Relaxed surfaces of PbSnGa15Sb15 (Cm)

Miller indices refer to the conventional cell with roughly a = 12.2 Å, b = 17.3 Å, c = 10.6 Å, beta = 125.3°. A slab's termination, or an adsorbate's site, needn't be the most stable one. Unless it was free, the lattice is the bulk crystal's, which may come from another functional.

A (11-1) slab (30 Ga, 2 Pb, 30 Sb and 2 Sn atoms), relaxed in r2SCAN with the first 32 atoms held:
64
Lattice="10.6964 0 0 3.5675 10.0841 0 0 0 29.737" pbc="T T F"
Sb 9.731 1.379 11.425
Ga 7.219 8.799 11.544
Ga 7.065 1.227 11.588
Sb 2.683 3.77 11.588
Ga 10.716 3.845 11.586
Ga 3.581 6.273 11.557
Sb 6.239 6.316 11.616
Sn 9.831 8.824 11.587
Ga 10.633 7.581 13.742
Pb 0.006 0.004 13.777
Sb 6.271 2.549 13.771
Ga 3.607 2.571 13.781
Sb 9.806 5.045 13.791
Ga 7.142 5.053 13.78
Sb 13.298 7.365 13.792
Sb 6.454 10.081 13.764
Sb 6.25 6.31 15.945
Ga 7.082 1.272 15.972
Sb 2.692 3.76 15.976
Ga 10.719 3.842 15.978
Ga 3.587 6.272 16.009
Ga 7.175 8.81 16.002
Sb 9.839 8.812 15.978
Sb 9.742 1.366 16.134
Sb 2.692 0.032 18.129
Sb 6.224 2.528 18.147
Ga 7.149 5.033 18.098
Ga 3.558 2.552 18.188
Sb 9.806 5.063 18.164
Ga 10.71 7.568 18.152
Sb 13.373 7.582 18.15
Ga 3.591 10.077 18.201
Sb 9.88 1.136 6.995
Sb 2.773 3.643 7.033
Sb 6.373 6.165 7.034
Sb 9.916 8.698 6.997
Ga 7.359 0.922 7.773
Ga 10.943 3.425 7.78
Ga 3.853 5.943 7.778
Ga 7.402 8.484 7.771
Ga 10.678 0.02 9.293
Ga 3.541 2.55 9.351
Ga 7.115 5.1 9.38
Sb 9.795 5.118 9.431
Sb 13.342 7.591 9.43
Ga 10.658 7.658 9.376
Sb 2.641 0.035 9.455
Sb 6.21 2.588 9.458
Sb 6.165 6.42 20.164
Ga 7.128 1.288 20.343
Sb 9.795 1.318 20.335
Sn 2.678 3.831 20.336
Sb 9.789 8.859 20.292
Ga 10.728 3.823 20.351
Ga 3.492 6.331 20.385
Ga 7.113 8.902 20.362
Ga 3.764 2.147 21.996
Ga 11.04 7.286 21.972
Ga 3.855 9.765 22.005
Pb 7.347 4.781 22.23
Sb 2.839 7.471 22.74
Sb 6.379 9.879 22.735
Sb 6.31 2.135 22.764
Sb 10.163 4.926 22.765

A (11-1) slab (30 Ga, 2 Pb, 30 Sb and 2 Sn atoms), relaxed in r2SCAN with the first 32 atoms held:
64
Lattice="10.6964 0 0 3.5675 10.0841 0 0 0 29.7635" pbc="T T F"
Sb 2.686 0.026 11.597
Sb 6.218 2.522 11.615
Ga 7.142 5.027 11.565
Sb 9.8 5.057 11.632
Ga 10.703 7.562 11.619
Sb 13.367 7.576 11.618
Ga 3.552 2.546 11.656
Ga 3.584 10.071 11.669
Sb 6.163 6.418 13.628
Ga 10.78 3.754 13.747
Ga 7.142 1.228 13.76
Sb 9.8 1.271 13.819
Sn 2.696 3.779 13.79
Ga 3.498 6.266 13.79
Sb 9.812 8.809 13.79
Ga 7.148 8.884 13.789
Ga 3.498 2.536 15.945
Ga 0.007 0.008 15.983
Sb 2.67 0 15.994
Sb 6.163 2.32 15.995
Pb 7.135 5.043 15.979
Sb 10.016 5.036 15.967
Sb 2.704 7.588 15.974
Ga 10.736 7.61 15.984
Sb 9.812 1.265 18.147
Ga 7.148 1.227 18.211
Sb 2.704 3.767 18.181
Ga 10.736 3.765 18.205
Ga 3.515 6.311 18.174
Sb 9.821 8.799 18.179
Ga 7.152 8.881 18.181
Sb 6.174 6.405 18.337
Pb 10.527 0.209 6.783
Sb 2.728 7.355 7.028
Sb 6.392 2.364 7.114
Sb 9.9 4.847 7.104
Sb 6.396 9.98 7.063
Ga 3.868 2.159 7.826
Ga 7.393 4.672 7.845
Ga 10.947 7.153 7.816
Ga 7.189 1.285 9.433
Ga 10.66 3.762 9.435
Ga 3.496 6.381 9.354
Sb 6.185 6.358 9.449
Ga 7.088 8.886 9.355
Sb 9.853 1.221 9.498
Sb 2.658 3.819 9.486
Sb 9.783 8.855 9.483
Sb 2.649 0.053 20.329
Sb 6.231 2.552 20.333
Sb 9.786 5.108 20.311
Sb 13.304 7.627 20.312
Ga 10.665 0.06 20.384
Ga 3.553 2.572 20.439
Ga 7.115 5.07 20.47
Ga 10.625 7.655 20.497
Ga 10.969 3.456 21.966
Ga 3.779 5.964 21.966
Ga 7.472 0.96 22.061
Ga 7.3 8.435 22.06
Sb 9.991 1.148 22.744
Sb 2.771 3.671 22.755
Sb 6.273 6.132 22.782
Sn 9.806 8.823 22.753

A (110) slab (30 Ga, 2 Pb, 30 Sb and 2 Sn atoms), relaxed in r2SCAN with the first 31 atoms held:
64
Lattice="10.6973 0 0 -3.5681 10.0839 0 0 0 29.7182" pbc="T T F"
Ga 3.599 1.281 11.541
Ga 0.004 3.79 11.504
Sb 6.254 1.268 11.565
Sb 2.675 3.785 11.617
Ga 7.151 6.241 11.574
Sb -0.877 6.307 11.585
Ga 3.519 8.814 11.572
Ga 7.087 2.53 13.766
Sb -0.944 2.728 13.768
Ga 3.573 5.039 13.774
Sb 6.231 5.048 13.771
Ga 0.037 7.51 13.772
Sb 2.702 7.556 13.767
Pb -3.564 10.08 13.767
Sb -0.678 10.08 13.767
Sb 2.691 3.771 15.944
Ga 3.606 1.275 15.995
Sb 6.271 1.258 15.953
Ga 0.022 3.814 15.996
Ga 7.148 6.245 15.968
Sb -0.891 6.319 15.974
Ga 3.489 8.79 16
Sb 6.16 8.724 16.115
Ga 7.141 2.509 18.137
Sb 9.799 2.508 18.128
Sb 6.243 5.004 18.145
Ga 3.572 5.099 18.084
Sn 2.665 7.55 18.148
Ga 0.057 7.557 18.136
Sb -0.891 10.047 18.128
Ga 0.019 0.006 18.189
Sb 6.321 1.37 6.997
Sb 2.806 3.954 7.029
Sb -0.784 6.465 7.015
Sb 6.319 8.898 6.966
Ga 0.252 4.127 7.748
Ga 3.816 1.623 7.753
Ga 7.384 6.624 7.757
Ga 3.808 9.158 7.753
Ga 10.671 0.018 9.233
Ga 7.151 2.452 9.31
Ga -0.037 7.526 9.34
Sn 9.78 2.486 9.404
Ga 3.541 4.989 9.374
Sb 6.217 4.959 9.436
Sb 2.632 7.509 9.435
Sb -0.923 10.044 9.43
Sb 6.192 8.731 11.379
Sb 2.721 3.805 20.232
Sb -0.948 6.249 20.232
Sb 6.235 1.217 20.28
Ga 3.539 1.262 20.318
Ga 0.057 3.75 20.315
Sb 6.219 8.752 20.314
Ga 7.063 6.199 20.403
Ga 3.54 8.759 20.369
Ga 0.292 0.361 21.92
Ga 7.453 2.888 21.945
Ga 0.199 7.936 21.909
Sb -0.718 2.666 22.645
Sb 2.696 7.599 22.571
Sb 2.799 0.171 22.66
Sb 6.404 5.142 22.726
Pb 3.424 4.69 22.992

A (001) slab (30 Ga, 2 Pb, 30 Sb and 2 Sn atoms), relaxed in r2SCAN with the first 32 atoms held:
64
Lattice="10.6965 0 0 -3.5607 10.0865 0 0 0 29.7315" pbc="T T F"
Sb 2.607 3.685 11.424
Ga 3.575 1.205 11.585
Sb 6.232 1.264 11.585
Ga -0.054 3.772 11.585
Sb -0.883 6.297 11.585
Ga 7.147 6.373 11.553
Sn 6.243 8.824 11.617
Ga 3.63 8.861 11.553
Ga 7.119 10.063 13.738
Sb 2.648 0.015 13.789
Sb -0.867 2.502 13.789
Ga 7.163 2.47 13.778
Pb 3.57 5.046 13.781
Sb 6.462 5.037 13.766
Ga -0.055 7.577 13.778
Sb 2.598 7.77 13.766
Sb 6.252 8.838 15.943
Ga 3.575 1.208 15.977
Sb 6.239 1.277 15.973
Ga -0.051 3.773 15.977
Sb -0.873 6.308 15.973
Ga 7.164 6.329 15.999
Ga 3.583 8.862 15.999
Sb 2.616 3.698 16.141
Ga 0.015 0.021 18.094
Ga 7.127 2.521 18.146
Sb 6.237 5.032 18.126
Ga 0.005 7.56 18.146
Sb 2.668 7.557 18.126
Sb 9.778 2.522 18.163
Ga 3.57 5.046 18.245
Sb -0.877 10.06 18.163
Sb 6.341 1.384 7.014
Sb 2.758 3.899 7.005
Sb -0.805 6.44 7.014
Sb 6.346 8.971 7.006
Ga 3.825 1.598 7.773
Ga 0.234 4.139 7.773
Ga 7.366 6.659 7.763
Ga 3.827 9.162 7.763
Ga 7.096 2.469 9.342
Ga 3.56 5.032 9.292
Ga -0.034 7.513 9.342
Sb 9.77 2.461 9.43
Sb -0.932 10.032 9.43
Ga 7.071 9.995 9.397
Sb 6.228 4.993 9.455
Sb 2.635 7.535 9.455
Sb 6.271 8.864 20.247
Sb 6.196 1.23 20.281
Sn 2.614 3.695 20.326
Sb -0.902 6.252 20.281
Ga 7.094 6.329 20.319
Ga 3.607 8.797 20.319
Ga 3.489 1.19 20.431
Ga -0.039 3.686 20.431
Ga 7.37 2.921 21.95
Ga 3.81 5.385 21.924
Ga 0.301 7.922 21.95
Sb 6.343 5.253 22.639
Sb 2.842 7.73 22.639
Sb 2.871 0.103 22.764
Sb -0.859 2.742 22.764
Pb 7.007 9.904 22.919

A (010) slab (30 Ga, 2 Pb, 30 Sb and 2 Sn atoms), relaxed in r2SCAN with the first 32 atoms held:
64
Lattice="10.6964 0 0 -3.5613 10.087 0 0 0 29.7317" pbc="T T F"
Ga 3.581 5.064 11.521
Ga 0.013 0.021 11.631
Ga 7.136 2.525 11.58
Sb 9.799 2.53 11.568
Sb 6.244 5.028 11.586
Ga 0.007 7.568 11.572
Sb 2.67 7.574 11.584
Sb -0.885 10.072 11.566
Sb 2.596 3.691 13.576
Ga 3.575 1.21 13.749
Sb -0.864 6.308 13.736
Ga 7.168 6.328 13.722
Ga 3.584 8.866 13.72
Sb 6.233 1.282 13.756
Ga -0.07 3.756 13.788
Sb 6.254 8.823 13.79
Ga -0.016 0.048 15.942
Sb 2.65 0 15.942
Sn -0.871 2.512 15.942
Ga 7.213 2.462 15.942
Pb 3.568 5.04 15.942
Sb 6.448 5.026 15.942
Ga -0.053 7.575 15.942
Sb 2.607 7.762 15.942
Ga 3.575 1.21 18.136
Sb 6.233 1.282 18.128
Ga -0.07 3.756 18.096
Sb -0.864 6.308 18.148
Sb 6.254 8.823 18.095
Ga 7.168 6.328 18.163
Ga 3.584 8.866 18.165
Sb 2.596 3.691 18.308
Pb 6.932 9.901 6.709
Sb 2.775 0.274 6.894
Sb -0.777 2.758 6.923
Sb 6.456 5.208 7
Sn 2.495 7.318 7.6
Ga 7.457 2.885 7.739
Ga 3.977 5.175 7.702
Ga -0.025 8.033 7.659
Ga 3.524 1.149 9.301
Ga -0.069 3.698 9.281
Sb 6.215 1.253 9.414
Sb 2.633 3.699 9.424
Sb -0.928 6.271 9.441
Ga 7.055 6.334 9.396
Ga 3.654 8.854 9.432
Sb 6.297 8.878 9.441
Sb 9.763 2.475 20.289
Sb 6.235 5.005 20.285
Sb 2.65 7.529 20.278
Sb -0.931 10.039 20.287
Ga 7.085 10.035 20.339
Ga 7.096 2.474 20.371
Ga 3.572 5.023 20.42
Ga -0.024 7.532 20.371
Ga 3.804 1.612 21.95
Ga 0.239 4.121 21.948
Ga 3.824 9.183 21.95
Ga 7.398 6.668 21.952
Sb 6.324 1.396 22.701
Sb 2.76 3.915 22.718
Sb -0.777 6.438 22.697
Sb 6.347 8.974 22.693
